Relaxed surfaces of CaPt5As (P4/mmm)

Miller indices refer to the conventional cell with roughly a = 4.0 Å, c = 7.2 Å. A slab's termination, or an adsorbate's site, needn't be the most stable one. Unless it was free, the lattice is the bulk crystal's, which may come from another functional.

A (001) slab (2 As, 2 Ca and 10 Pt atoms), relaxed in RPBE:
14
Lattice="5.7781 0 0 0 5.7781 0 0 0 22.3973" pbc="T T F"
As 2.889 0 7.827
Pt 1.377 1.512 9.071
Pt 4.401 1.512 9.071
Pt 1.377 4.266 9.071
Pt 4.401 4.266 9.071
Ca 0 0 11.199
Pt 2.889 0 11.222
Pt 0 2.889 11.175
Ca 2.889 2.889 11.199
Pt 1.512 1.377 13.326
Pt 4.266 1.377 13.326
Pt 1.512 4.401 13.326
Pt 4.266 4.401 13.326
As 0 2.889 14.571

A (001) slab with H added as an adsorbate (2 As, 2 Ca, 1 H and 10 Pt atoms), relaxed in RPBE with the first 9 atoms held:
15
Lattice="5.7781 0 0 0 5.7781 0 0 0 22.3973" pbc="T T F"
As 2.889 0 6.577
Pt 1.377 1.512 7.821
Pt 4.401 1.512 7.821
Pt 1.377 4.266 7.821
Pt 4.401 4.266 7.821
Ca 0 0 9.949
Pt 0 2.889 9.925
Ca 2.889 2.889 9.949
Pt 2.889 0 9.972
Pt 1.534 1.38 12.083
Pt 4.331 1.438 12.127
Pt 4.331 4.34 12.127
Pt 1.534 4.398 12.083
H 3.937 0 13.006
As 0.105 2.889 13.402

A (001) slab with H added as an adsorbate (2 As, 2 Ca, 1 H and 10 Pt atoms), relaxed in RPBE with the first 9 atoms held:
15
Lattice="5.7781 0 0 0 5.7781 0 0 0 22.3973" pbc="T T F"
As 2.889 0 6.577
Pt 1.377 1.512 7.821
Pt 4.401 1.512 7.821
Pt 1.377 4.266 7.821
Pt 4.401 4.266 7.821
Ca 0 0 9.949
Pt 0 2.889 9.925
Ca 2.889 2.889 9.949
Pt 2.889 0 9.972
Pt 1.494 1.395 12.096
Pt 4.273 1.388 12.12
Pt 1.501 4.394 12.12
Pt 4.306 4.361 12.108
H 3.124 5.543 12.642
As 0.022 2.867 13.395

A (001) slab with H added as an adsorbate (2 As, 2 Ca, 1 H and 10 Pt atoms), relaxed in RPBE with the first 9 atoms held:
15
Lattice="5.7781 0 0 0 5.7781 0 0 0 22.3973" pbc="T T F"
As 2.889 0 6.577
Pt 1.377 1.512 7.821
Pt 4.401 1.512 7.821
Pt 1.377 4.266 7.821
Pt 4.401 4.266 7.821
Ca 0 0 9.949
Pt 0 2.889 9.925
Ca 2.889 2.889 9.949
Pt 2.889 0 9.972
Pt 1.465 1.37 12.088
Pt 4.289 1.379 12.138
Pt 1.465 4.408 12.088
Pt 4.289 4.399 12.138
H 3.299 2.889 12.33
As 0.059 2.889 13.425

A (001) slab with H added as an adsorbate (2 As, 2 Ca, 1 H and 10 Pt atoms), relaxed in RPBE with the first 9 atoms held:
15
Lattice="5.7781 0 0 0 5.7781 0 0 0 22.3973" pbc="T T F"
As 2.889 0 6.577
Pt 1.377 1.512 7.821
Pt 4.401 1.512 7.821
Pt 1.377 4.266 7.821
Pt 4.401 4.266 7.821
Ca 0 0 9.949
Pt 0 2.889 9.925
Ca 2.889 2.889 9.949
Pt 2.889 0 9.972
Pt 1.527 1.362 12.1
Pt 4.251 1.362 12.1
Pt 1.527 4.416 12.1
Pt 4.251 4.416 12.1
As 0 2.889 13.227
H 0 2.889 14.764

A (001) slab with CO added as an adsorbate (2 As, 1 C, 2 Ca, 1 O and 10 Pt atoms), relaxed in RPBE with the first 9 atoms held:
16
Lattice="5.7781 0 0 0 5.7781 0 0 0 22.3973" pbc="T T F"
As 2.889 0 6.577
Pt 1.377 1.512 7.821
Pt 4.401 1.512 7.821
Pt 1.377 4.266 7.821
Pt 4.401 4.266 7.821
Ca 0 0 9.949
Pt 0 2.889 9.925
Ca 2.889 2.889 9.949
Pt 2.889 0 9.972
Pt 1.536 1.389 12.067
Pt 1.535 4.39 12.065
Pt 4.371 1.44 12.188
Pt 4.371 4.338 12.187
As 0.21 2.89 13.48
C 3.958 5.777 13.542
O 3.713 0.002 14.698

A (001) slab with CO added as an adsorbate (2 As, 1 C, 2 Ca, 1 O and 10 Pt atoms), relaxed in RPBE with the first 9 atoms held:
16
Lattice="5.7781 0 0 0 5.7781 0 0 0 22.3973" pbc="T T F"
As 2.889 0 6.577
Pt 1.377 1.512 7.821
Pt 4.401 1.512 7.821
Pt 1.377 4.266 7.821
Pt 4.401 4.266 7.821
Ca 0 0 9.949
Pt 0 2.889 9.925
Ca 2.889 2.889 9.949
Pt 2.889 0 9.972
Pt 1.495 1.394 12.13
Pt 4.28 1.39 12.137
Pt 1.5 4.388 12.137
Pt 4.288 4.379 12.136
C 2.913 5.757 13.197
As 0.006 2.884 13.405
O 2.899 5.769 14.404

A (001) slab with CO added as an adsorbate (2 As, 1 C, 2 Ca, 1 O and 10 Pt atoms), relaxed in RPBE with the first 9 atoms held:
16
Lattice="5.7781 0 0 0 5.7781 0 0 0 22.3973" pbc="T T F"
As 2.889 0 6.577
Pt 1.377 1.512 7.821
Pt 4.401 1.512 7.821
Pt 1.377 4.266 7.821
Pt 4.401 4.266 7.821
Ca 0 0 9.949
Pt 0 2.889 9.925
Ca 2.889 2.889 9.949
Pt 2.889 0 9.972
Pt 4.445 1.697 12.091
Pt 1.192 4.222 12.091
Pt 1.672 1.217 12.151
Pt 3.707 4.96 12.466
As 0.304 2.585 13.587
C 3.913 4.754 14.317
O 3.906 4.761 15.475
